Relaxed structures from a DFT study of the aqueous cleavage of the Si-Si bond of SiH2(SiH3)-SiH3 (a cluster model of silicon) by HF; no further explicit waters

They can include metastable forms and fragments. Learned potentials proposed many of the starting structures.

The reactants' complex (1 F, 9 H and 3 Si atoms, singlet), relaxed in B3LYP-D4 in a continuum of water:
13
pbc="F F F"
Si 1.203 0.736 1.496
Si -0.317 -0.961 0.929
Si -0.396 -1.232 -1.4
F -1.24 2.844 -1.473
H 1.26 0.937 2.968
H 0.795 2.015 0.859
H 2.563 0.381 1.013
H -1.675 -0.607 1.429
H 0.094 -2.241 1.568
H 0.937 -1.62 -1.931
H -1.395 -2.252 -1.811
H -0.779 0.063 -2.034
H -1.05 1.937 -1.612

The products' complex (1 F, 9 H and 3 Si atoms, singlet), relaxed in B3LYP-D4 in a continuum of water:
13
pbc="F F F"
Si -1.549 1.137 0.093
Si -0.111 0.315 1.765
Si 1.341 -1.198 -1.564
F -0.34 1.242 3.1
H -2.911 1.288 0.669
H -1.608 0.192 -1.05
H -1.07 2.459 -0.385
H -0.427 -1.075 2.171
H 1.327 0.434 1.433
H 0.649 -1.634 -0.324
H 2.73 -1.72 -1.558
H 0.607 -1.724 -2.74
H 1.363 0.284 -1.61
